Relaxed structures from a DFT study of Mo on W's site at the top of the slip by 1/2[1-11] on (110) in W (Im-3m)

They can include metastable forms and reference structures, such as a clean host or a free molecule. Learned potentials proposed many of the starting structures, and made any amorphous part.

A guest at one site (MoW119), relaxed in r2SCAN with the slip held:
120
Lattice="7.3183 -5.1748 0 1.8296 10.3497 0 0.4574 -1.2937 22.5901" pbc="T T T"
W 5.489 -3.881 1.028
W 1.83 -1.294 1.028
W 4.574 -1.294 1.028
W 7.318 -1.294 1.029
W 0.915 1.294 1.028
W 3.659 1.294 1.028
W 6.404 1.294 1.028
W 2.744 3.881 1.028
W 5.489 3.881 1.029
W 8.233 3.881 1.028
W 1.83 6.468 1.029
W 4.574 6.469 1.028
W 7.318 -5.175 3.272
W 3.659 -2.588 3.271
W 6.403 -2.587 3.271
W 2.744 0 3.271
W 5.489 0 3.271
W 8.233 0 3.271
W 1.829 2.587 3.272
W 4.574 2.588 3.271
W 7.318 2.588 3.272
W 3.659 5.175 3.272
W 6.404 5.175 3.271
W 2.744 7.762 3.271
W 5.489 -3.881 5.511
W 1.829 -1.294 5.511
W 4.574 -1.294 5.51
W 7.319 -1.294 5.511
W 0.915 1.294 5.512
W 3.659 1.294 5.511
W 6.403 1.294 5.51
W 2.744 3.881 5.511
W 5.489 3.881 5.511
W 8.233 3.881 5.511
W 1.83 6.469 5.511
W 4.574 6.468 5.51
W 7.319 -5.173 7.747
W 3.659 -2.588 7.744
W 6.404 -2.587 7.744
W 2.744 -0.001 7.744
W 5.489 0 7.744
W 8.233 -0.001 7.745
W 1.829 2.586 7.747
W 4.573 2.587 7.745
W 7.318 2.587 7.744
W 3.659 5.175 7.744
W 6.405 5.175 7.745
W 2.744 7.763 7.744
W 5.49 -3.881 9.988
W 1.828 -1.294 9.984
W 4.574 -1.294 9.984
W 7.319 -1.293 9.985
Mo 0.915 1.293 9.984
W 3.658 1.293 9.988
W 6.403 1.291 9.986
W 2.746 3.883 9.985
W 5.489 3.881 9.984
W 8.232 3.879 9.984
W 1.83 6.469 9.986
W 4.574 6.471 9.987
W 6.86 -3.883 12.422
W 3.2 -1.291 12.419
W 5.948 -1.297 12.42
W 2.289 1.296 12.423
W 5.031 1.293 12.422
W 7.775 1.293 12.423
W 1.373 3.881 12.421
W 4.117 3.882 12.42
W 6.86 3.881 12.42
W 3.202 6.469 12.423
W 5.946 6.469 12.422
W 2.286 9.057 12.42
W 5.031 -2.587 14.663
W 7.775 -2.588 14.662
W 1.373 0 14.662
W 4.117 -0.001 14.663
W 6.861 -0.001 14.663
W 3.202 2.588 14.663
W 5.946 2.587 14.663
W 8.69 2.588 14.663
W 2.287 5.175 14.663
W 5.032 5.175 14.663
W 7.776 5.175 14.663
W 4.116 7.763 14.663
W 6.861 -3.881 16.897
W 3.202 -1.294 16.897
W 5.946 -1.294 16.897
W 2.287 1.294 16.897
W 5.031 1.294 16.897
W 7.776 1.294 16.897
W 1.372 3.881 16.897
W 4.116 3.881 16.897
W 6.861 3.881 16.897
W 3.202 6.469 16.897
W 5.946 6.469 16.897
W 2.287 9.056 16.897
W 5.031 -2.587 19.136
W 7.776 -2.588 19.137
W 1.372 0 19.136
W 4.116 0 19.136
W 6.861 0 19.137
W 3.202 2.587 19.136
W 5.946 2.587 19.137
W 8.691 2.587 19.136
W 2.287 5.175 19.136
W 5.031 5.175 19.137
W 7.776 5.175 19.137
W 4.117 7.762 19.137
W 6.861 -3.881 21.379
W 3.202 -1.294 21.379
W 5.946 -1.294 21.38
W 2.287 1.294 21.38
W 5.031 1.294 21.379
W 7.776 1.294 21.38
W 1.372 3.881 21.379
W 4.116 3.881 21.38
W 6.861 3.881 21.379
W 3.202 6.469 21.379
W 5.946 6.468 21.379
W 2.287 9.056 21.379

A guest at one site (MoW119), relaxed in r2SCAN with the slip held:
120
Lattice="7.3183 -5.1748 0 1.8296 10.3497 0 0.4574 -1.2937 22.5901" pbc="T T T"
W 5.489 -3.881 1.028
W 1.83 -1.294 1.028
W 4.574 -1.293 1.028
W 7.319 -1.294 1.028
W 0.915 1.294 1.029
W 3.659 1.294 1.029
W 6.404 1.294 1.029
W 2.744 3.881 1.029
W 5.489 3.881 1.029
W 8.233 3.881 1.029
W 1.829 6.468 1.028
W 4.574 6.468 1.028
W 7.318 -5.175 3.272
W 3.659 -2.587 3.271
W 6.404 -2.587 3.271
W 2.744 0 3.271
W 5.489 0 3.271
W 8.233 0 3.272
W 1.829 2.587 3.272
W 4.574 2.587 3.272
W 7.319 2.588 3.272
W 3.659 5.175 3.271
W 6.403 5.175 3.271
W 2.744 7.762 3.271
W 5.489 -3.881 5.51
W 1.83 -1.294 5.51
W 4.574 -1.294 5.511
W 7.318 -1.295 5.511
W 0.914 1.293 5.512
W 3.658 1.294 5.511
W 6.404 1.294 5.511
W 2.744 3.881 5.511
W 5.49 3.881 5.511
W 8.234 3.882 5.512
W 1.83 6.469 5.511
W 4.574 6.469 5.511
Mo 7.318 -5.175 7.744
W 3.659 -2.587 7.744
W 6.404 -2.589 7.744
W 2.742 0 7.745
W 5.488 -0.001 7.744
W 8.233 0 7.744
W 1.83 2.588 7.744
W 4.574 2.587 7.744
W 7.318 2.587 7.744
W 3.66 5.176 7.744
W 6.406 5.175 7.745
W 2.744 7.764 7.744
W 5.489 -3.879 9.986
W 1.83 -1.296 9.986
W 4.574 -1.293 9.986
W 7.319 -1.294 9.985
W 0.913 1.293 9.984
W 3.658 1.294 9.985
W 6.404 1.293 9.985
W 2.744 3.881 9.985
W 5.49 3.881 9.985
W 8.235 3.882 9.984
W 1.829 6.469 9.985
W 4.574 6.467 9.986
W 6.862 -3.88 12.42
W 3.202 -1.294 12.422
W 5.946 -1.293 12.422
W 2.287 1.293 12.421
W 5.031 1.294 12.421
W 7.775 1.294 12.421
W 1.372 3.881 12.421
W 4.117 3.881 12.421
W 6.861 3.882 12.421
W 3.202 6.468 12.422
W 5.946 6.468 12.422
W 2.286 9.055 12.42
W 5.032 -2.588 14.663
W 7.776 -2.587 14.663
W 1.372 0 14.663
W 4.116 0 14.663
W 6.861 0 14.663
W 3.202 2.587 14.663
W 5.946 2.587 14.663
W 8.69 2.587 14.663
W 2.287 5.175 14.663
W 5.031 5.175 14.663
W 7.776 5.175 14.663
W 4.116 7.762 14.663
W 6.861 -3.881 16.897
W 3.202 -1.294 16.897
W 5.946 -1.294 16.897
W 2.287 1.294 16.897
W 5.031 1.294 16.897
W 7.776 1.294 16.897
W 1.372 3.881 16.897
W 4.117 3.881 16.897
W 6.861 3.881 16.897
W 3.202 6.469 16.897
W 5.946 6.468 16.897
W 2.287 9.056 16.897
W 5.031 -2.587 19.137
W 7.776 -2.587 19.137
W 1.372 0 19.137
W 4.116 0 19.137
W 6.861 0 19.137
W 3.202 2.587 19.137
W 5.946 2.587 19.137
W 8.691 2.587 19.137
W 2.287 5.175 19.137
W 5.031 5.175 19.137
W 7.776 5.175 19.136
W 4.117 7.762 19.136
W 6.861 -3.881 21.38
W 3.202 -1.294 21.38
W 5.946 -1.294 21.38
W 2.287 1.294 21.38
W 5.031 1.294 21.38
W 7.776 1.294 21.38
W 1.372 3.881 21.38
W 4.117 3.881 21.38
W 6.861 3.881 21.38
W 3.202 6.469 21.38
W 5.946 6.468 21.379
W 2.287 9.056 21.38

A guest at one site (MoW119), relaxed in r2SCAN with the slip held:
120
Lattice="7.3183 -5.1748 0 1.8296 10.3497 0 0.4574 -1.2937 22.5901" pbc="T T T"
W 5.489 -3.881 1.028
W 1.83 -1.294 1.028
W 4.574 -1.294 1.028
W 7.318 -1.294 1.028
W 0.915 1.294 1.029
W 3.659 1.294 1.028
W 6.403 1.294 1.028
W 2.744 3.881 1.03
W 5.489 3.881 1.029
W 8.233 3.882 1.029
W 1.83 6.469 1.029
W 4.574 6.469 1.028
W 7.319 -5.174 3.273
W 3.659 -2.587 3.271
W 6.403 -2.587 3.27
W 2.745 0 3.271
W 5.489 0 3.271
W 8.233 -0.001 3.272
W 1.829 2.587 3.273
W 4.573 2.587 3.272
W 7.318 2.587 3.271
W 3.659 5.175 3.271
W 6.404 5.175 3.272
W 2.744 7.763 3.272
W 5.491 -3.881 5.511
W 1.829 -1.292 5.51
W 4.574 -1.294 5.51
W 7.319 -1.296 5.51
Mo 0.915 1.294 5.511
W 3.657 1.293 5.511
W 6.403 1.292 5.51
W 2.745 3.882 5.51
W 5.489 3.881 5.51
W 8.233 3.881 5.51
W 1.83 6.469 5.511
W 4.575 6.47 5.51
W 7.319 -5.174 7.742
W 3.659 -2.587 7.744
W 6.403 -2.587 7.745
W 2.745 0 7.745
W 5.488 0 7.744
W 8.233 -0.001 7.743
W 1.829 2.586 7.742
W 4.573 2.587 7.743
W 7.318 2.587 7.744
W 3.659 5.175 7.744
W 6.404 5.175 7.743
W 2.744 7.763 7.743
W 5.489 -3.882 9.986
W 1.83 -1.294 9.986
W 4.574 -1.294 9.986
W 7.318 -1.294 9.986
W 0.915 1.294 9.984
W 3.659 1.294 9.986
W 6.404 1.294 9.986
W 2.744 3.881 9.985
W 5.489 3.881 9.985
W 8.233 3.882 9.985
W 1.83 6.469 9.985
W 4.574 6.469 9.986
W 6.861 -3.881 12.422
W 3.202 -1.294 12.422
W 5.946 -1.294 12.422
W 2.287 1.294 12.422
W 5.031 1.294 12.422
W 7.776 1.294 12.422
W 1.372 3.881 12.422
W 4.117 3.881 12.421
W 6.861 3.881 12.421
W 3.202 6.469 12.422
W 5.946 6.469 12.422
W 2.287 9.056 12.422
W 5.031 -2.587 14.663
W 7.776 -2.587 14.663
W 1.372 0 14.663
W 4.117 0 14.663
W 6.861 0 14.663
W 3.202 2.587 14.663
W 5.946 2.587 14.663
W 8.691 2.587 14.663
W 2.287 5.175 14.663
W 5.031 5.175 14.663
W 7.776 5.175 14.663
W 4.117 7.762 14.663
W 6.861 -3.881 16.897
W 3.202 -1.294 16.897
W 5.946 -1.294 16.897
W 2.287 1.294 16.897
W 5.031 1.294 16.897
W 7.776 1.294 16.897
W 1.372 3.881 16.897
W 4.117 3.881 16.897
W 6.861 3.881 16.897
W 3.202 6.469 16.897
W 5.946 6.469 16.897
W 2.287 9.056 16.897
W 5.031 -2.587 19.137
W 7.776 -2.587 19.137
W 1.372 0 19.137
W 4.117 0 19.137
W 6.861 0 19.137
W 3.202 2.587 19.137
W 5.946 2.587 19.137
W 8.691 2.587 19.137
W 2.287 5.175 19.137
W 5.031 5.175 19.137
W 7.776 5.175 19.137
W 4.117 7.762 19.137
W 6.861 -3.881 21.38
W 3.202 -1.294 21.38
W 5.946 -1.294 21.379
W 2.287 1.294 21.38
W 5.031 1.294 21.38
W 7.776 1.294 21.38
W 1.372 3.881 21.38
W 4.116 3.881 21.38
W 6.861 3.881 21.38
W 3.202 6.468 21.38
W 5.946 6.468 21.38
W 2.287 9.056 21.38

A guest at one site (MoW119), relaxed in r2SCAN with the slip held:
120
Lattice="7.3183 -5.1748 0 1.8296 10.3497 0 0.4574 -1.2937 22.5901" pbc="T T T"
W 5.488 -3.881 1.028
W 1.83 -1.294 1.028
W 4.574 -1.294 1.028
W 7.318 -1.295 1.029
W 0.914 1.293 1.03
W 3.658 1.294 1.029
W 6.403 1.294 1.028
W 2.745 3.881 1.028
W 5.49 3.881 1.029
W 8.234 3.882 1.03
W 1.829 6.469 1.029
W 4.574 6.469 1.028
Mo 7.318 -5.175 3.271
W 3.659 -2.587 3.271
W 6.404 -2.589 3.271
W 2.742 0 3.271
W 5.488 -0.001 3.271
W 8.233 0 3.271
W 1.83 2.588 3.271
W 4.574 2.587 3.271
W 7.318 2.587 3.271
W 3.66 5.176 3.271
W 6.406 5.175 3.271
W 2.744 7.764 3.271
W 5.488 -3.881 5.511
W 1.83 -1.294 5.511
W 4.574 -1.294 5.51
W 7.318 -1.294 5.51
W 0.914 1.293 5.509
W 3.658 1.294 5.51
W 6.403 1.294 5.51
W 2.745 3.881 5.51
W 5.49 3.881 5.51
W 8.234 3.882 5.509
W 1.829 6.469 5.51
W 4.574 6.469 5.51
W 7.318 -5.175 7.743
W 3.659 -2.587 7.744
W 6.403 -2.587 7.744
W 2.744 0 7.744
W 5.489 0 7.744
W 8.233 0 7.743
W 1.829 2.587 7.743
W 4.574 2.587 7.743
W 7.319 2.588 7.743
W 3.659 5.175 7.744
W 6.404 5.175 7.744
W 2.744 7.762 7.744
W 5.489 -3.881 9.986
W 1.83 -1.294 9.986
W 4.574 -1.294 9.986
W 7.319 -1.294 9.986
W 0.915 1.294 9.985
W 3.659 1.294 9.986
W 6.404 1.294 9.985
W 2.744 3.881 9.985
W 5.489 3.881 9.986
W 8.233 3.881 9.985
W 1.829 6.469 9.986
W 4.574 6.468 9.986
W 6.861 -3.881 12.422
W 3.202 -1.294 12.422
W 5.946 -1.294 12.422
W 2.287 1.294 12.422
W 5.031 1.294 12.422
W 7.776 1.294 12.422
W 1.372 3.881 12.422
W 4.117 3.881 12.422
W 6.861 3.881 12.422
W 3.202 6.469 12.422
W 5.946 6.468 12.422
W 2.287 9.056 12.422
W 5.031 -2.587 14.664
W 7.776 -2.587 14.663
W 1.372 0 14.663
W 4.117 0 14.663
W 6.861 0 14.664
W 3.202 2.587 14.664
W 5.946 2.587 14.663
W 8.691 2.587 14.663
W 2.287 5.175 14.663
W 5.031 5.175 14.664
W 7.776 5.175 14.663
W 4.117 7.762 14.663
W 6.861 -3.881 16.897
W 3.202 -1.294 16.897
W 5.946 -1.294 16.897
W 2.287 1.294 16.897
W 5.031 1.294 16.898
W 7.776 1.294 16.897
W 1.372 3.881 16.898
W 4.117 3.881 16.897
W 6.861 3.881 16.897
W 3.202 6.469 16.897
W 5.946 6.469 16.897
W 2.287 9.056 16.897
W 5.032 -2.587 19.137
W 7.776 -2.587 19.137
W 1.372 0 19.137
W 4.117 0 19.137
W 6.861 0 19.137
W 3.202 2.587 19.137
W 5.946 2.587 19.137
W 8.691 2.588 19.137
W 2.287 5.175 19.137
W 5.031 5.175 19.137
W 7.776 5.175 19.137
W 4.117 7.762 19.137
W 6.861 -3.881 21.38
W 3.202 -1.294 21.38
W 5.946 -1.294 21.38
W 2.287 1.293 21.381
W 5.031 1.294 21.38
W 7.776 1.294 21.381
W 1.372 3.881 21.38
W 4.117 3.881 21.38
W 6.861 3.881 21.38
W 3.202 6.469 21.38
W 5.946 6.469 21.379
W 2.287 9.056 21.381

A guest at one site (MoW119), relaxed in r2SCAN with the slip held:
120
Lattice="7.3183 -5.1748 0 1.8296 10.3497 0 0.4574 -1.2937 22.5901" pbc="T T T"
W 5.491 -3.881 1.028
W 1.829 -1.292 1.028
W 4.574 -1.294 1.028
W 7.319 -1.296 1.028
Mo 0.915 1.294 1.028
W 3.657 1.293 1.028
W 6.403 1.292 1.028
W 2.745 3.882 1.028
W 5.489 3.881 1.028
W 8.233 3.881 1.028
W 1.83 6.469 1.028
W 4.575 6.47 1.028
W 7.319 -5.174 3.269
W 3.659 -2.587 3.271
W 6.403 -2.587 3.272
W 2.745 0 3.272
W 5.489 0 3.271
W 8.233 -0.001 3.27
W 1.829 2.587 3.269
W 4.573 2.587 3.27
W 7.318 2.587 3.271
W 3.659 5.175 3.271
W 6.404 5.175 3.27
W 2.744 7.763 3.27
W 5.489 -3.881 5.51
W 1.83 -1.294 5.51
W 4.574 -1.294 5.511
W 7.318 -1.294 5.51
W 0.915 1.294 5.509
W 3.659 1.294 5.51
W 6.403 1.294 5.51
W 2.744 3.881 5.509
W 5.489 3.881 5.51
W 8.233 3.882 5.509
W 1.83 6.469 5.51
W 4.574 6.469 5.51
W 7.318 -5.175 7.744
W 3.659 -2.588 7.744
W 6.403 -2.587 7.744
W 2.744 0 7.744
W 5.489 0 7.744
W 8.233 0 7.744
W 1.829 2.587 7.744
W 4.574 2.588 7.744
W 7.319 2.588 7.744
W 3.659 5.175 7.744
W 6.403 5.175 7.744
W 2.744 7.762 7.744
W 5.489 -3.881 9.986
W 1.83 -1.294 9.986
W 4.574 -1.294 9.986
W 7.318 -1.294 9.986
W 0.915 1.294 9.986
W 3.659 1.294 9.986
W 6.404 1.294 9.986
W 2.744 3.881 9.986
W 5.489 3.881 9.985
W 8.233 3.881 9.986
W 1.83 6.468 9.985
W 4.574 6.469 9.986
W 6.861 -3.881 12.422
W 3.202 -1.294 12.422
W 5.946 -1.294 12.422
W 2.287 1.294 12.422
W 5.031 1.294 12.422
W 7.776 1.294 12.422
W 1.372 3.881 12.422
W 4.117 3.881 12.422
W 6.861 3.881 12.422
W 3.202 6.468 12.422
W 5.946 6.468 12.422
W 2.287 9.056 12.422
W 5.031 -2.587 14.663
W 7.776 -2.587 14.664
W 1.372 0 14.664
W 4.117 0 14.664
W 6.861 0 14.664
W 3.202 2.587 14.664
W 5.946 2.587 14.664
W 8.691 2.587 14.664
W 2.287 5.175 14.664
W 5.031 5.175 14.664
W 7.776 5.175 14.664
W 4.116 7.762 14.664
W 6.861 -3.881 16.897
W 3.202 -1.294 16.898
W 5.946 -1.294 16.897
W 2.287 1.294 16.898
W 5.031 1.294 16.897
W 7.776 1.294 16.898
W 1.372 3.881 16.897
W 4.116 3.881 16.898
W 6.861 3.881 16.897
W 3.202 6.468 16.897
W 5.946 6.468 16.897
W 2.287 9.056 16.898
W 5.031 -2.587 19.136
W 7.776 -2.587 19.137
W 1.372 0 19.138
W 4.117 0 19.137
W 6.861 0 19.137
W 3.201 2.587 19.138
W 5.946 2.587 19.137
W 8.691 2.588 19.138
W 2.287 5.175 19.137
W 5.031 5.175 19.137
W 7.776 5.175 19.137
W 4.116 7.762 19.137
W 6.861 -3.881 21.379
W 3.202 -1.294 21.379
W 5.946 -1.294 21.379
W 2.286 1.293 21.381
W 5.031 1.294 21.38
W 7.776 1.293 21.38
W 1.372 3.88 21.38
W 4.117 3.881 21.38
W 6.862 3.881 21.38
W 3.202 6.469 21.38
W 5.946 6.469 21.379
W 2.288 9.057 21.381
